Relaxed crystal structures

BeInAlS4 (I-4), relaxed in HSE06:
{"group": "I-4", "cell": {"a": 5.124, "c": 11.038}, "sites": [["Be", "2a", 0, 0, 0], ["In", "2c", 0, 0.5, 0.25], ["Al", "2b", 0, 0, 0.5], ["S", "8g", 0.2209, 0.2568, 0.8867]]}

MgAl2S4 (I-4), relaxed in HSE06:
{"group": "I-4", "cell": {"a": 5.546, "c": 10.188}, "sites": [["Mg", "2a", 0, 0, 0], ["Al", "2c", 0, 0.5, 0.25], ["Al", "2b", 0, 0, 0.5], ["S", "8g", 0.2753, 0.2559, 0.8707]]}

LiAlSiS4 (I-4), relaxed in HSE06:
{"group": "I-4", "cell": {"a": 5.518, "c": 9.583}, "sites": [["Li", "2a", 0, 0, 0], ["Al", "2c", 0, 0.5, 0.25], ["Si", "2b", 0, 0, 0.5], ["S", "8g", 0.2798, 0.2716, 0.8728]]}

LiAlSiS4 (I-4), relaxed in HSE06:
{"group": "I-4", "cell": {"a": 5.693, "c": 9.228}, "sites": [["Li", "2a", 0, 0, 0], ["Si", "2c", 0, 0.5, 0.25], ["Al", "2b", 0, 0, 0.5], ["S", "8g", 0.2875, 0.2403, 0.8684]]}

NaAlSiS4 (I-4), relaxed in HSE06:
{"group": "I-4", "cell": {"a": 6.158, "c": 8.805}, "sites": [["Na", "2a", 0, 0, 0], ["Si", "2c", 0, 0.5, 0.25], ["Al", "2b", 0, 0, 0.5], ["S", "8g", 0.3193, 0.2451, 0.8649]]}

KAlSiS4 (I-4), relaxed in HSE06:
{"group": "I-4", "cell": {"a": 6.542, "c": 8.627}, "sites": [["K", "2a", 0, 0, 0], ["Si", "2c", 0, 0.5, 0.25], ["Al", "2b", 0, 0, 0.5], ["S", "8g", 0.3472, 0.2485, 0.8617]]}

CaAl2S4 (I-4), relaxed in HSE06:
{"group": "I-4", "cell": {"a": 6.271, "c": 8.373}, "sites": [["Ca", "2a", 0, 0, 0], ["Al", "2c", 0, 0.5, 0.25], ["Al", "2b", 0, 0, 0.5], ["S", "8g", 0.3067, 0.2667, 0.8558]]}

NaAlSiS4 (I-4), relaxed in HSE06:
{"group": "I-4", "cell": {"a": 6.1, "c": 8.599}, "sites": [["Na", "2a", 0, 0, 0], ["Al", "2c", 0, 0.5, 0.25], ["Si", "2b", 0, 0, 0.5], ["S", "8g", 0.3123, 0.277, 0.8634]]}

SrAl2S4 (I-4), relaxed in HSE06:
{"group": "I-4", "cell": {"a": 6.505, "c": 8.11}, "sites": [["Sr", "2a", 0, 0, 0], ["Al", "2c", 0, 0.5, 0.25], ["Al", "2b", 0, 0, 0.5], ["S", "8g", 0.3216, 0.2716, 0.8482]]}

BaAl2S4 (I-4), relaxed in HSE06:
{"group": "I-4", "cell": {"a": 6.683, "c": 8.311}, "sites": [["Ba", "2a", 0, 0, 0], ["Al", "2c", 0, 0.5, 0.25], ["Al", "2b", 0, 0, 0.5], ["S", "8g", 0.3376, 0.2703, 0.8499]]}

CdAl2Se4 (I-4), relaxed in HSE06:
{"group": "I-4", "cell": {"a": 5.835, "c": 10.796}, "sites": [["Cd", "2a", 0, 0, 0], ["Al", "2c", 0, 0.5, 0.25], ["Al", "2b", 0, 0, 0.5], ["Se", "8g", 0.2706, 0.2681, 0.8642]]}
